Relaxed crystal structures

CoSbSe (Pmn21), relaxed in r2SCAN+rVV10:
{"group": "Pmn2_1", "cell": {"a": 3.699, "b": 4.99, "c": 5.96}, "sites": [["Co", "2a", 0, 0.2336, 0], ["Sb", "2a", 0, 0.4698, 0.3665], ["Se", "2a", 0, 0.039, 0.6342]]}

FeSbSe (P21/c), relaxed in optB88-vdW:
{"group": "P2_1/c", "cell": {"a": 6.271, "b": 6.146, "c": 6.277, "beta": 113.75}, "sites": [["Fe", "4e", 0.2902, 0.0083, 0.2977], ["Sb", "4e", 0.1425, 0.6397, 0.3751], ["Se", "4e", 0.3538, 0.3608, 0.1715]]}

CoSbSe (P213), relaxed in r2SCAN+rVV10:
{"group": "P2_13", "cell": {"a": 5.981}, "sites": [["Co", "4a", 0.9914, 0.9914, 0.9914], ["Sb", "4a", 0.6286, 0.6286, 0.6286], ["Se", "4a", 0.3746, 0.3746, 0.3746]]}

Nb5SbSe3 (Cm), relaxed in r2SCAN+rVV10:
{"group": "Im", "cell": {"a": 10.157, "b": 3.48, "c": 9.845, "beta": 89.15}, "sites": [["Nb", "2a", 0, 0, 0], ["Nb", "2a", 0.3131, 0, 0.371], ["Nb", "2a", 0.6221, 0, 0.3028], ["Nb", "2a", 0.6975, 0, 0.6273], ["Nb", "2a", 0.3645, 0, 0.6944], ["Sb", "2a", 0.0518, 0, 0.3008], ["Se", "2a", 0.7241, 0, 0.0557], ["Se", "2a", 0.9429, 0, 0.7106], ["Se", "2a", 0.27, 0, 0.941]]}

Nb2SbSe2 (P21/m), relaxed in r2SCAN+rVV10:
{"group": "P2_1/m", "cell": {"a": 6.877, "b": 3.434, "c": 9.405, "beta": 104.22}, "sites": [["Nb", "2e", 0.3328, 0.25, 0.0091], ["Nb", "2e", 0.1197, 0.25, 0.6339], ["Se", "2e", 0.5072, 0.25, 0.7947], ["Sb", "2e", 0.9947, 0.25, 0.152], ["Se", "2e", 0.7425, 0.25, 0.5184]]}

Ta2SbSe2 (P21/m), relaxed in r2SCAN+D3:
{"group": "P2_1/m", "cell": {"a": 6.808, "b": 3.403, "c": 9.39, "beta": 104.15}, "sites": [["Ta", "2e", 0.3325, 0.25, 0.0082], ["Ta", "2e", 0.119, 0.25, 0.6338], ["Se", "2e", 0.507, 0.25, 0.7931], ["Sb", "2e", 0.9948, 0.25, 0.1532], ["Se", "2e", 0.7395, 0.25, 0.5179]]}

Ta2SbSe2 (P21/m), relaxed in r2SCAN+rVV10:
{"group": "P2_1/m", "cell": {"a": 6.817, "b": 3.413, "c": 9.403, "beta": 104.18}, "sites": [["Ta", "2e", 0.3326, 0.25, 0.0079], ["Ta", "2e", 0.1189, 0.25, 0.634], ["Se", "2e", 0.5074, 0.25, 0.7932], ["Sb", "2e", 0.9942, 0.25, 0.1528], ["Se", "2e", 0.74, 0.25, 0.5176]]}

Ta5SbSe3 (Cm), relaxed in r2SCAN+rVV10:
{"group": "Im", "cell": {"a": 10.12, "b": 3.43, "c": 9.804, "beta": 89.01}, "sites": [["Ta", "2a", 0, 0, 0], ["Ta", "2a", 0.315, 0, 0.3663], ["Ta", "2a", 0.6215, 0, 0.3012], ["Ta", "2a", 0.6977, 0, 0.6284], ["Ta", "2a", 0.3633, 0, 0.693], ["Sb", "2a", 0.0504, 0, 0.3041], ["Se", "2a", 0.7219, 0, 0.0524], ["Se", "2a", 0.9451, 0, 0.7005], ["Se", "2a", 0.2721, 0, 0.9411]]}

Ti5SbSe3 (Cm), relaxed in r2SCAN+D3:
{"group": "Im", "cell": {"a": 10.003, "b": 3.5, "c": 9.622, "beta": 89.77}, "sites": [["Ti", "2a", 0, 0, 0], ["Ti", "2a", 0.3172, 0, 0.3724], ["Ti", "2a", 0.6233, 0, 0.2986], ["Ti", "2a", 0.6942, 0, 0.6215], ["Ti", "2a", 0.367, 0, 0.6949], ["Sb", "2a", 0.0547, 0, 0.2959], ["Se", "2a", 0.737, 0, 0.057], ["Se", "2a", 0.9435, 0, 0.7208], ["Se", "2a", 0.2603, 0, 0.9364]]}

CoSbSe (Pmn21), relaxed in r2SCAN+D3:
{"group": "Pmn2_1", "cell": {"a": 3.695, "b": 5.958, "c": 4.971}, "sites": [["Co", "2a", 0, 0.2368, 0], ["Sb", "2a", 0, 0.6185, 0.2123], ["Se", "2a", 0, 0.8851, 0.7828]]}

CoSbSe (Pmn21), relaxed in r2SCAN+D3:
{"group": "Pmn2_1", "cell": {"a": 3.693, "b": 11.895, "c": 4.988}, "sites": [["Co", "2a", 0, 0.1308, 0.987], ["Co", "2a", 0, 0.6196, 0.0272], ["Sb", "2a", 0, 0.3114, 0.232], ["Sb", "2a", 0, 0.9395, 0.7752], ["Se", "2a", 0, 0.4441, 0.8101], ["Se", "2a", 0, 0.8047, 0.2136]]}

Nb5SbSe3 (P21/c), no spin, relaxed in r2SCAN+rVV10:
{"group": "P2_1/n", "cell": {"a": 10.175, "b": 6.991, "c": 9.802, "beta": 89.21}, "sites": [["Nb", "4e", 0.2508, 0.1247, 0.2513], ["Nb", "4e", 0.0618, 0.3729, 0.1221], ["Nb", "4e", 0.3772, 0.3675, 0.0543], ["Nb", "4e", 0.4448, 0.3766, 0.3807], ["Nb", "4e", 0.1213, 0.3822, 0.4462], ["Sb", "4e", 0.301, 0.1261, 0.5563], ["Se", "4e", 0.9803, 0.1239, 0.3105], ["Se", "4e", 0.1923, 0.1238, 0.9665], ["Se", "4e", 0.5243, 0.1262, 0.1948]]}

Nb5SbSe3 (P42/m), no spin, relaxed in r2SCAN+rVV10:
{"group": "P4_2/m", "cell": {"a": 14.136, "c": 3.484}, "sites": [["Nb", "4j", 0.2522, 0.2552, 0], ["Nb", "4j", 0.4121, 0.2209, 0.5], ["Nb", "4j", 0.2853, 0.4139, 0.5], ["Nb", "4j", 0.0879, 0.2916, 0.5], ["Nb", "4j", 0.2256, 0.0935, 0.5], ["Sb", "4j", 0.0774, 0.1344, 0], ["Se", "4j", 0.3667, 0.0835, 0], ["Se", "4j", 0.419, 0.3652, 0], ["Se", "4j", 0.1403, 0.4213, 0]]}

Ta3SbSe3 (P63/m), relaxed in r2SCAN+rVV10:
{"group": "P6_3/m", "cell": {"a": 10.023, "c": 3.649}, "sites": [["Ta", "6h", 0.4818, 0.1021, 0.25], ["Sb", "2c", "1/3", "2/3", 0.25], ["Se", "6h", 0.3388, 0.2792, 0.25]]}
